Relaxed structures: Mg2RhAl4Ge2

One point defect at a time was put into Mg2RhAl4Ge2: Al vacancy; Ge vacancy. The perfect cell has 36 atoms. Its lattice was held, and the atoms relaxed.

Mg2RhAl4Ge2 (C2/m), relaxed in r2SCAN:
{"group": "C2/m", "cell": {"a": 5.767, "b": 5.767, "c": 10.06, "beta": 106.66}, "sites": [["Al", "8j", 0.1766, 0.2501, 0.8532], ["Ge", "4i", 0.1659, 0.5, 0.3317], ["Mg", "4i", 0.1936, 0, 0.3875], ["Rh", "2a", 0, 0, 0]]}

A neutral Al vacancy in Mg2RhAl4Ge2 (C2/m), 36-atom cell, relaxed in r2SCAN:
35
Lattice="0 -8.1553 0 8.1553 0 0 -2.0388 -2.0388 9.6377" pbc="T T T"
Rh 8.149 -8.151 0.004
Rh 8.152 -4.081 0.005
Al 2.062 -8.104 1.432
Al 6.094 -8.104 1.436
Al 0.002 -6.115 1.443
Al 2.057 -4.121 1.436
Al 6.099 -4.114 1.437
Al 0.005 -2.039 1.459
Al 4.076 -2.039 1.474
Ge 6.113 -6.107 3.15
Ge 2.041 -6.116 3.161
Ge 2.012 -2.036 3.207
Ge 6.146 -2.036 3.197
Mg 4.08 -7.985 3.623
Mg 4.074 -4.242 3.625
Mg -0.002 -8.091 3.767
Mg 0.006 -4.142 3.776
Mg 6.141 -6.12 5.849
Mg 2.016 -6.136 5.878
Mg 2.052 -2.023 5.895
Mg 6.101 -2.035 5.868
Ge 4.083 -8.148 6.405
Ge 4.071 -4.089 6.426
Ge -0.004 -8.164 6.464
Ge 0.005 -4.078 6.486
Al 6.107 -8.153 8.215
Al 0 -6.14 8.24
Al 4.078 -6.14 8.216
Al 6.104 -4.079 8.223
Al -0.001 -2.026 8.239
Al 4.078 -2.023 8.215
Al 2.044 -8.156 8.321
Al 2.048 -4.084 8.265
Rh 2.043 -6.084 9.618
Rh 2.046 -2.079 9.611

A neutral Al vacancy in Mg2RhAl4Ge2 (C2/m), 36-atom cell, relaxed in PBEsol:
35
Lattice="0 -8.1151 0 8.1151 0 0 -2.0288 -2.0288 9.7244" pbc="T T T"
Rh 8.11 -8.111 0.014
Rh -0.002 -4.061 0.016
Al 6.047 -8.051 1.442
Al 2.069 -8.048 1.442
Al 2.065 -4.115 1.445
Al 6.051 -4.111 1.441
Al 0.004 -6.087 1.466
Al 0.007 -2.028 1.475
Al 4.055 -2.028 1.475
Ge 2.047 -6.085 3.19
Ge 6.067 -6.082 3.17
Ge 2.011 -2.024 3.23
Ge 6.107 -2.025 3.212
Mg 4.06 -7.981 3.702
Mg 4.058 -4.19 3.696
Mg -0.004 -8.053 3.825
Mg 0.001 -4.119 3.822
Mg 2.004 -6.111 5.911
Mg 6.112 -6.096 5.87
Mg 2.04 -2.005 5.926
Mg 6.073 -2.019 5.887
Ge -0.003 -8.127 6.538
Ge 4.061 -8.107 6.486
Ge -0.008 -4.053 6.536
Ge 4.061 -4.07 6.484
Al 6.078 -8.114 8.299
Al -0.005 -6.101 8.309
Al 4.062 -6.104 8.29
Al 2.036 -4.062 8.303
Al 6.074 -4.059 8.304
Al -0.005 -2.023 8.31
Al 4.062 -2.019 8.288
Al 2.032 -8.116 8.43
Rh 2.031 -6.036 9.692
Rh 2.035 -2.085 9.686

A neutral Ge vacancy in Mg2RhAl4Ge2 (C2/m), 36-atom cell, relaxed in r2SCAN:
35
Lattice="0 -8.1553 0 8.1553 0 0 -2.0388 -2.0388 9.6377" pbc="T T T"
Rh -0.005 -8.16 0.031
Al 2.052 -8.159 1.397
Al 6.106 -8.158 1.418
Al -0.004 -6.103 1.397
Al 4.089 -6.099 1.386
Al 2.057 -4.066 1.386
Al 6.103 -4.073 1.413
Al 4.082 -2.052 1.413
Al -0.002 -2.05 1.418
Ge 2.061 -6.095 3.176
Ge 6.095 -6.095 3.193
Ge 2.06 -2.06 3.193
Ge 6.087 -2.068 3.228
Mg -0.015 -8.17 3.733
Mg 4.087 -8.167 3.727
Mg -0.012 -4.069 3.727
Mg 4.073 -4.082 3.945
Mg 2.083 -6.072 5.926
Mg 6.08 -6.091 5.925
Mg 2.065 -2.075 5.925
Mg 6.088 -2.067 5.928
Ge -0.003 -8.158 6.443
Ge 4.082 -8.17 6.431
Ge -0.014 -4.073 6.431
Al 2.054 -8.159 8.221
Al 6.107 -8.158 8.236
Al -0.004 -6.102 8.221
Al 4.086 -6.081 8.168
Al 2.074 -4.07 8.168
Al 6.071 -4.068 8.172
Al 4.088 -2.084 8.172
Al -0.003 -2.048 8.236
Rh 2.051 -6.104 9.605
Rh 6.11 -6.105 9.636
Rh 2.05 -2.046 9.636
